Relaxed structures from a DFT study of a free-standing (-101) film of 8 cation layers cut from monoclinic (P21/c) HfO2; bare

They can include metastable forms, forms that only their symmetry keeps from distorting, and reference structures, such as a clean host or a free molecule. Many lattices were held, and may come from another functional. Learned potentials proposed many of the starting structures, and made any amorphous part.

A film (16 Hf and 32 O atoms), relaxed in r2SCAN+rVV10:
48
Lattice="5.1829 0 0 0 6.6928 0 0 0 29.7" pbc="T T F"
O 2.465 4.579 7.007
O 1.37 0.869 7.878
Hf 2.415 2.817 7.984
O 3.802 1.229 8.12
Hf 2.666 6.08 8.322
O 0.663 3.081 8.919
O 3.209 3.967 9.351
Hf 0.142 1.083 9.567
O 1.208 5.811 9.769
O 3.931 6.23 10.055
Hf 4.971 4.294 10.311
O 1.852 1.305 10.858
O 4.489 2.322 10.998
Hf 2.378 6.067 11.638
O 1.345 4.098 11.776
Hf 2.807 2.57 12.143
O 3.83 4.56 12.1
O 3.355 0.632 12.88
O 0.775 6.273 12.884
Hf 0.212 4.313 13.614
O 1.258 2.354 13.715
O 3.94 2.809 14.014
Hf 4.978 0.864 14.136
O 4.41 5.607 14.836
O 1.817 4.537 14.858
Hf 2.386 2.586 15.556
O 1.348 0.641 15.679
O 3.848 1.096 15.978
Hf 2.804 5.83 16.08
O 0.764 2.818 16.813
O 3.368 3.87 16.807
Hf 0.215 0.881 17.548
O 1.239 5.584 17.595
O 3.937 6.046 17.918
Hf 4.969 4.075 18.056
O 1.891 1.127 18.702
O 4.44 2.146 18.833
Hf 2.379 5.849 19.384
O 1.34 3.91 19.637
O 3.8 4.333 19.926
Hf 2.735 2.368 20.128
O 0.624 6.168 20.356
O 3.261 0.37 20.77
Hf 0.076 4.067 21.375
O 1.212 2.222 21.577
Hf 5.007 0.635 21.715
O 3.962 2.583 21.817
O 5.049 5.565 22.693
